Relaxed structures: Pm-3m SrTiO3(100) on R-3m CdCN2(01-12)

4 cells of SrTiO3(100) on 3 of CdCN2(01-12), with [011] along [01-1-1]; the film is strained by −4.0% and −4.5% in the plane and +3.1% along its normal. The learned potential PET-MAD placed the film on the substrate, for up to three pairs of terminations. DFT then relaxed up to 6 Å on each side of the interface, with the rest of the substrate held and the rest of the film rigid, and the same atoms of each slab alone.

The interface (21 C, 21 Cd, 42 N, 60 O, 20 Sr and 20 Ti atoms), relaxed in r2SCAN+rVV10:
184
Lattice="0 5.2726 0 -10.5986 0 0 0 0 51.2" pbc="T T F"
N -8.829 1.879 6.66
N -5.296 1.879 6.66
N -1.763 1.879 6.66
C -8.829 0.704 6.972
C -5.296 0.704 6.972
C -1.764 0.704 6.972
Cd -10.595 3.27 7.059
Cd -7.062 3.27 7.059
Cd -3.53 3.27 7.059
N -8.83 4.783 7.31
N -5.297 4.783 7.31
N -1.764 4.783 7.31
N -7.067 3.132 9.411
N -3.534 3.132 9.411
N -0.001 3.132 9.411
Cd -8.833 4.621 9.748
Cd -5.3 4.621 9.748
Cd -1.768 4.621 9.748
C -7.066 1.978 9.819
C -3.533 1.978 9.819
C 0 1.978 9.819
N -7.065 0.822 10.226
N -3.532 0.822 10.226
N 0.001 0.822 10.226
N -8.832 4.309 12.109
N -5.299 4.309 12.109
N -1.766 4.309 12.109
Cd -7.066 0.538 12.585
Cd -3.533 0.538 12.585
Cd 0 0.538 12.585
C -8.832 3.175 12.585
C -5.299 3.175 12.585
C -1.766 3.175 12.585
N -8.832 2.04 13.061
N -5.299 2.04 13.061
N -1.766 2.04 13.061
N -7.066 0.22 14.93
N -3.533 0.22 14.93
N 0 0.22 14.93
Cd -8.832 1.722 15.406
Cd -5.299 1.722 15.406
Cd -1.766 1.722 15.406
C -7.066 4.358 15.406
C -3.533 4.358 15.406
C 0 4.358 15.406
N -7.066 3.224 15.882
N -3.533 3.224 15.882
N 0 3.224 15.882
N -8.832 1.403 17.752
N -5.299 1.403 17.752
N -1.766 1.403 17.752
C -8.832 0.269 18.227
C -5.299 0.269 18.227
C -1.766 0.269 18.227
Cd -7.066 2.905 18.227
Cd -3.533 2.905 18.227
Cd 0 2.905 18.227
N -8.832 4.407 18.703
N -5.299 4.407 18.703
N -1.766 4.407 18.703
N -10.585 2.602 20.609
N -7.081 2.567 20.617
N -3.537 2.686 20.576
C -10.574 1.432 20.985
C -7.088 1.404 21.009
Cd -8.832 4.076 20.985
C -3.549 1.564 21.087
Cd -5.271 4.139 21.079
Cd -1.803 4.164 21.053
N -7.08 0.241 21.404
N -10.581 0.267 21.364
N -3.56 0.454 21.599
N -1.826 4.033 23.393
N -8.826 1.579 23.457
N -5.253 3.936 23.456
Cd -10.573 0.129 23.787
Cd -7.109 0.075 23.821
C -8.85 2.728 23.79
C -1.655 2.89 23.795
C -5.404 2.79 23.853
Cd -3.513 0.382 24.01
N -8.868 3.933 24.125
N -1.515 1.744 24.199
N -5.518 1.636 24.269
O -10.496 0.025 26.206
O -7.782 0.325 26.181
O -2.628 0.324 26.18
Ti -8.906 4.101 26.342
Ti -1.036 1.51 26.403
O -10.207 2.68 26.439
O -5.191 5.219 26.428
Ti -6.218 1.471 26.466
O -7.507 2.91 26.471
O -2.248 2.946 26.614
O -4.847 2.677 26.697
Ti -3.651 4.123 26.691
Sr -8.945 1.494 28.269
O -6.346 1.375 28.437
O -1.017 1.373 28.392
Sr -6.34 4.083 28.383
Sr -0.917 4.109 28.355
O -8.943 4.205 28.369
Sr -3.622 1.503 28.457
O -3.591 4.263 28.51
O -10.001 0.412 30.435
Ti -6.304 1.464 30.43
Ti -0.974 1.467 30.434
O -7.847 2.56 30.395
O -2.523 2.576 30.438
O -10.486 3.035 30.4
O -5.17 3.012 30.391
Ti -8.934 4.127 30.426
O -4.723 0.394 30.493
Ti -3.63 4.131 30.516
O -7.361 5.174 30.481
O -2.058 5.2 30.487
Sr -8.927 1.479 32.456
O -6.278 1.479 32.456
Sr -3.628 1.479 32.456
O -0.978 1.479 32.456
O -8.927 4.115 32.456
Sr -6.278 4.115 32.456
O -3.628 4.115 32.456
Sr -0.978 4.115 32.456
O -10.252 0.161 34.467
O -7.602 0.161 34.467
O -4.953 0.161 34.467
O -2.303 0.161 34.467
Ti -6.278 1.479 34.467
Ti -0.978 1.479 34.467
O -10.252 2.797 34.467
O -7.602 2.797 34.467
O -4.953 2.797 34.467
O -2.303 2.797 34.467
Ti -8.927 4.115 34.467
Ti -3.628 4.115 34.467
Sr -8.927 1.479 36.478
O -6.278 1.479 36.478
Sr -3.628 1.479 36.478
O -0.978 1.479 36.478
O -8.927 4.115 36.478
Sr -6.278 4.115 36.478
O -3.628 4.115 36.478
Sr -0.978 4.115 36.478
O -10.252 0.161 38.489
O -7.602 0.161 38.489
O -4.953 0.161 38.489
O -2.303 0.161 38.489
Ti -6.278 1.479 38.489
Ti -0.978 1.479 38.489
O -10.252 2.797 38.489
O -7.602 2.797 38.489
O -4.953 2.797 38.489
O -2.303 2.797 38.489
Ti -8.927 4.115 38.489
Ti -3.628 4.115 38.489
Sr -8.925 1.48 40.456
O -6.277 1.477 40.481
Sr -3.626 1.48 40.456
O -0.978 1.477 40.481
O -8.927 4.114 40.481
Sr -6.276 4.117 40.456
O -3.628 4.114 40.481
Sr -0.976 4.117 40.456
O -10.254 0.157 42.494
O -7.601 0.157 42.495
O -4.955 0.157 42.494
O -2.302 0.157 42.495
Ti -6.275 1.479 42.532
Ti -0.976 1.479 42.532
O -10.251 2.793 42.495
O -7.604 2.793 42.494
O -4.952 2.793 42.495
O -2.305 2.793 42.494
Ti -8.925 4.116 42.532
Ti -3.625 4.116 42.532
Sr -8.924 1.481 44.35
Sr -3.625 1.481 44.35
Sr -6.274 4.117 44.35
Sr -0.975 4.117 44.35
O -6.277 1.476 44.501
O -0.978 1.476 44.501
O -8.927 4.113 44.501
O -3.627 4.113 44.501

The strained slab of Pm-3m SrTiO3(100) alone (60 O, 20 Sr and 20 Ti atoms), relaxed in r2SCAN+rVV10:
100
Lattice="0 5.2726 0 -10.5986 0 0 0 0 32" pbc="T T F"
O -10.36 0.065 6.973
O -5.061 0.064 6.973
O -7.709 0.271 6.963
O -2.409 0.27 6.967
O -10.151 2.7 6.96
O -4.852 2.699 6.959
O -7.502 2.909 6.975
O -2.203 2.908 6.972
Ti -6.283 1.49 7.093
Ti -0.983 1.491 7.093
Ti -8.934 4.127 7.093
Ti -3.635 4.126 7.093
Sr -8.932 1.489 8.879
Sr -3.633 1.488 8.879
Sr -6.283 4.126 8.883
Sr -0.984 4.126 8.881
O -6.281 1.488 8.99
O -0.981 1.49 8.99
O -8.934 4.125 8.99
O -3.635 4.122 8.99
O -10.012 0.415 10.995
O -4.713 0.415 10.994
Ti -6.284 1.49 11.014
Ti -0.985 1.49 11.014
O -7.852 2.562 10.994
O -2.553 2.561 10.995
O -10.501 3.051 10.996
O -5.202 3.051 10.996
Ti -8.934 4.127 11.014
Ti -3.634 4.126 11.014
O -7.362 5.198 10.994
O -2.063 5.198 10.993
Sr -8.933 1.489 13.01
O -6.283 1.489 13.01
Sr -3.634 1.489 13.01
O -0.984 1.489 13.01
O -8.933 4.126 13.01
Sr -6.283 4.126 13.01
O -3.634 4.126 13.01
Sr -0.984 4.126 13.01
O -10.258 0.171 15.021
O -7.608 0.171 15.021
O -4.959 0.171 15.021
O -2.309 0.171 15.021
Ti -6.283 1.489 15.021
Ti -0.984 1.489 15.021
O -10.258 2.807 15.021
O -7.608 2.807 15.021
O -4.959 2.807 15.021
O -2.309 2.807 15.021
Ti -8.933 4.126 15.021
Ti -3.634 4.126 15.021
Sr -8.933 1.489 17.031
O -6.283 1.489 17.031
Sr -3.634 1.489 17.031
O -0.984 1.489 17.031
O -8.933 4.126 17.031
Sr -6.283 4.126 17.031
O -3.634 4.126 17.031
Sr -0.984 4.126 17.031
O -10.258 0.171 19.042
O -7.608 0.171 19.042
O -4.959 0.171 19.042
O -2.309 0.171 19.042
Ti -6.283 1.489 19.042
Ti -0.984 1.489 19.042
O -10.258 2.807 19.042
O -7.608 2.807 19.042
O -4.959 2.807 19.042
O -2.309 2.807 19.042
Ti -8.933 4.126 19.042
Ti -3.634 4.126 19.042
Sr -8.931 1.491 21.009
O -6.283 1.488 21.034
Sr -3.632 1.491 21.009
O -0.984 1.488 21.034
O -8.933 4.124 21.034
Sr -6.281 4.127 21.009
O -3.634 4.124 21.034
Sr -0.982 4.127 21.009
O -10.26 0.167 23.047
O -7.607 0.168 23.049
O -4.96 0.167 23.047
O -2.308 0.168 23.049
O -10.257 2.804 23.049
O -7.61 2.803 23.047
O -4.957 2.804 23.049
O -2.311 2.803 23.047
Ti -6.281 1.49 23.085
Ti -0.982 1.49 23.085
Ti -8.931 4.126 23.085
Ti -3.631 4.126 23.085
Sr -8.93 1.492 24.904
Sr -3.63 1.492 24.904
Sr -6.28 4.128 24.904
Sr -0.981 4.128 24.904
O -6.283 1.487 25.054
O -0.984 1.487 25.054
O -8.932 4.123 25.054
O -3.633 4.123 25.054

The interface (21 C, 21 Cd, 42 N, 60 O, 20 Sr and 20 Ti atoms), relaxed in r2SCAN+rVV10:
184
Lattice="0 5.2726 0 -10.5986 0 0 0 0 51.2" pbc="T T F"
N -8.829 1.879 6.5
N -5.296 1.879 6.5
N -1.763 1.879 6.5
C -8.829 0.704 6.812
C -5.296 0.704 6.812
C -1.764 0.704 6.812
Cd -10.595 3.27 6.899
Cd -7.062 3.27 6.899
Cd -3.53 3.27 6.899
N -8.83 4.783 7.15
N -5.297 4.783 7.15
N -1.764 4.783 7.15
N -7.067 3.132 9.251
N -3.534 3.132 9.251
N -0.001 3.132 9.251
Cd -8.833 4.621 9.588
Cd -5.3 4.621 9.588
Cd -1.768 4.621 9.588
C -7.066 1.978 9.659
C -3.533 1.978 9.659
C 0 1.978 9.659
N -7.065 0.822 10.066
N -3.532 0.822 10.066
N 0.001 0.822 10.066
N -8.832 4.309 11.949
N -5.299 4.309 11.949
N -1.766 4.309 11.949
Cd -7.066 0.538 12.425
Cd -3.533 0.538 12.425
Cd 0 0.538 12.425
C -8.832 3.175 12.425
C -5.299 3.175 12.425
C -1.766 3.175 12.425
N -8.832 2.04 12.901
N -5.299 2.04 12.901
N -1.766 2.04 12.901
N -7.066 0.22 14.77
N -3.533 0.22 14.77
N 0 0.22 14.77
Cd -8.832 1.722 15.246
Cd -5.299 1.722 15.246
Cd -1.766 1.722 15.246
C -7.066 4.358 15.246
C -3.533 4.358 15.246
C 0 4.358 15.246
N -7.066 3.224 15.722
N -3.533 3.224 15.722
N 0 3.224 15.722
N -8.832 1.403 17.592
N -5.299 1.403 17.592
N -1.766 1.403 17.592
C -8.832 0.269 18.067
C -5.299 0.269 18.067
C -1.766 0.269 18.067
Cd -7.066 2.905 18.067
Cd -3.533 2.905 18.067
Cd 0 2.905 18.067
N -8.832 4.407 18.543
N -5.299 4.407 18.543
N -1.766 4.407 18.543
N -7.048 2.647 20.418
N -0.018 2.647 20.419
N -3.531 2.571 20.453
C -7.041 1.483 20.801
C -0.024 1.483 20.802
Cd -8.832 4.119 20.816
Cd -5.239 4.096 20.935
Cd -1.825 4.098 20.939
C -3.532 1.446 20.959
N -7.036 0.318 21.184
N -0.028 0.319 21.187
N -3.534 0.33 21.467
N -8.831 3.973 23.199
N -5.354 3.84 23.353
N -1.709 3.843 23.362
Cd -10.573 0.142 23.468
Cd -7.086 0.137 23.462
C -8.828 2.778 23.534
C -5.41 2.661 23.725
C -1.657 2.661 23.724
N -8.827 1.622 23.9
Cd -3.535 0.059 24.022
N -5.419 1.499 24.102
N -1.652 1.496 24.091
O -3.543 0.049 26.241
O -8.867 0.118 26.627
Sr -8.842 2.783 26.619
Sr -3.518 2.774 26.606
Sr -6.097 0.234 26.673
Sr -0.97 0.185 26.674
O -6.256 2.917 26.661
O -0.854 2.877 26.665
Ti -8.854 0.166 28.535
O -4.637 1.709 28.496
Ti -6.227 2.832 28.544
O -7.282 1.241 28.606
O -2.026 1.263 28.563
O -9.931 1.756 28.626
Ti -0.878 2.838 28.555
O -2.511 3.901 28.569
O -5.12 4.392 28.635
O -7.809 3.868 28.677
O -10.461 4.42 28.673
Ti -3.554 0.169 28.754
O -3.555 0.2 30.618
O -8.858 0.195 30.672
Sr -6.279 0.176 30.686
Sr -0.853 0.203 30.694
Sr -8.864 2.817 30.689
O -6.178 2.803 30.652
Sr -3.567 2.82 30.675
O -0.943 2.818 30.653
Ti -8.862 0.186 32.659
Ti -3.563 0.186 32.659
O -10.187 1.505 32.659
O -7.537 1.505 32.659
O -4.887 1.505 32.659
O -2.238 1.505 32.659
Ti -6.212 2.823 32.659
Ti -0.913 2.823 32.659
O -10.187 4.141 32.659
O -7.537 4.141 32.659
O -4.887 4.141 32.659
O -2.238 4.141 32.659
O -8.862 0.186 34.669
Sr -6.212 0.186 34.669
O -3.563 0.186 34.669
Sr -0.913 0.186 34.669
Sr -8.862 2.823 34.669
O -6.212 2.823 34.669
Sr -3.563 2.823 34.669
O -0.913 2.823 34.669
Ti -8.862 0.186 36.68
Ti -3.563 0.186 36.68
O -10.187 1.505 36.68
O -7.537 1.505 36.68
O -4.887 1.505 36.68
O -2.238 1.505 36.68
Ti -6.212 2.823 36.68
Ti -0.913 2.823 36.68
O -10.187 4.141 36.68
O -7.537 4.141 36.68
O -4.887 4.141 36.68
O -2.238 4.141 36.68
O -8.862 0.186 38.691
Sr -6.212 0.186 38.691
O -3.563 0.186 38.691
Sr -0.913 0.186 38.691
Sr -8.862 2.823 38.691
O -6.212 2.823 38.691
Sr -3.563 2.823 38.691
O -0.913 2.823 38.691
Ti -8.864 0.186 40.67
Ti -3.565 0.186 40.67
O -10.182 1.506 40.691
O -7.532 1.502 40.697
O -4.883 1.506 40.691
O -2.233 1.502 40.697
Ti -6.215 2.822 40.67
Ti -0.915 2.822 40.67
O -10.182 4.138 40.697
O -7.533 4.142 40.691
O -4.882 4.138 40.697
O -2.233 4.142 40.691
O -8.859 0.186 42.691
O -3.56 0.186 42.691
O -6.21 2.822 42.691
O -0.91 2.822 42.691
Sr -6.212 0.188 42.773
Sr -0.913 0.188 42.773
Sr -8.862 2.824 42.773
Sr -3.563 2.824 42.773
Ti -8.864 0.185 44.579
Ti -3.565 0.185 44.579
Ti -6.215 2.821 44.579
Ti -0.915 2.821 44.579
O -10.177 1.508 44.699
O -7.528 1.504 44.726
O -4.878 1.508 44.699
O -2.229 1.504 44.726
O -10.178 4.14 44.726
O -7.528 4.144 44.699
O -4.879 4.14 44.726
O -2.229 4.144 44.699

The strained slab of Pm-3m SrTiO3(100) alone (60 O, 20 Sr and 20 Ti atoms), relaxed in r2SCAN+rVV10:
100
Lattice="0 5.2726 0 -10.5986 0 0 0 0 32" pbc="T T F"
O -8.862 0.21 6.947
O -3.562 0.21 6.947
O -6.213 2.846 6.947
O -0.913 2.846 6.947
Sr -6.212 0.211 7.034
Sr -0.913 0.211 7.034
Sr -8.863 2.847 7.034
Sr -3.564 2.847 7.034
Ti -8.862 0.211 8.921
Ti -3.563 0.211 8.922
Ti -6.213 2.847 8.922
Ti -0.914 2.847 8.922
O -7.282 1.271 8.956
O -1.982 1.272 8.956
O -9.932 1.783 8.955
O -4.633 1.783 8.956
O -7.794 3.907 8.956
O -2.494 3.908 8.956
O -10.442 4.419 8.955
O -5.143 4.419 8.955
O -8.863 0.21 10.967
Sr -6.212 0.21 11.02
O -3.563 0.21 10.967
Sr -0.913 0.21 11.02
Sr -8.863 2.847 11.021
O -6.213 2.846 10.967
Sr -3.563 2.847 11.02
O -0.913 2.846 10.967
Ti -8.863 0.21 12.978
Ti -3.563 0.21 12.978
O -10.187 1.528 12.978
O -7.538 1.528 12.978
O -4.888 1.528 12.978
O -2.239 1.528 12.978
Ti -6.213 2.846 12.978
Ti -0.914 2.846 12.978
O -10.187 4.165 12.978
O -7.538 4.165 12.978
O -4.888 4.165 12.978
O -2.239 4.165 12.978
O -8.863 0.21 14.989
Sr -6.213 0.21 14.989
O -3.563 0.21 14.989
Sr -0.914 0.21 14.989
Sr -8.863 2.846 14.989
O -6.213 2.846 14.989
Sr -3.563 2.846 14.989
O -0.914 2.846 14.989
Ti -8.863 0.21 16.999
Ti -3.563 0.21 16.999
O -10.187 1.528 16.999
O -7.538 1.528 16.999
O -4.888 1.528 16.999
O -2.239 1.528 16.999
Ti -6.213 2.846 16.999
Ti -0.914 2.846 16.999
O -10.187 4.165 16.999
O -7.538 4.165 16.999
O -4.888 4.165 16.999
O -2.239 4.165 16.999
O -8.863 0.21 19.01
Sr -6.213 0.21 19.01
O -3.563 0.21 19.01
Sr -0.914 0.21 19.01
Sr -8.863 2.846 19.01
O -6.213 2.846 19.01
Sr -3.563 2.846 19.01
O -0.914 2.846 19.01
Ti -8.865 0.209 20.989
Ti -3.566 0.209 20.989
O -10.183 1.53 21.01
O -7.533 1.525 21.016
O -4.884 1.53 21.01
O -2.233 1.525 21.016
Ti -6.215 2.846 20.989
Ti -0.916 2.846 20.989
O -10.182 4.162 21.016
O -7.533 4.166 21.01
O -4.883 4.162 21.016
O -2.234 4.166 21.01
O -8.86 0.209 23.011
O -3.561 0.209 23.011
O -6.21 2.846 23.011
O -0.911 2.846 23.011
Sr -6.213 0.211 23.092
Sr -0.914 0.211 23.092
Sr -8.863 2.848 23.092
Sr -3.564 2.848 23.092
Ti -8.865 0.208 24.899
Ti -3.566 0.208 24.899
Ti -6.215 2.845 24.899
Ti -0.916 2.845 24.899
O -10.178 1.532 25.018
O -7.529 1.527 25.045
O -4.879 1.532 25.018
O -2.23 1.527 25.045
O -10.179 4.164 25.045
O -7.529 4.168 25.018
O -4.879 4.164 25.045
O -2.229 4.168 25.018
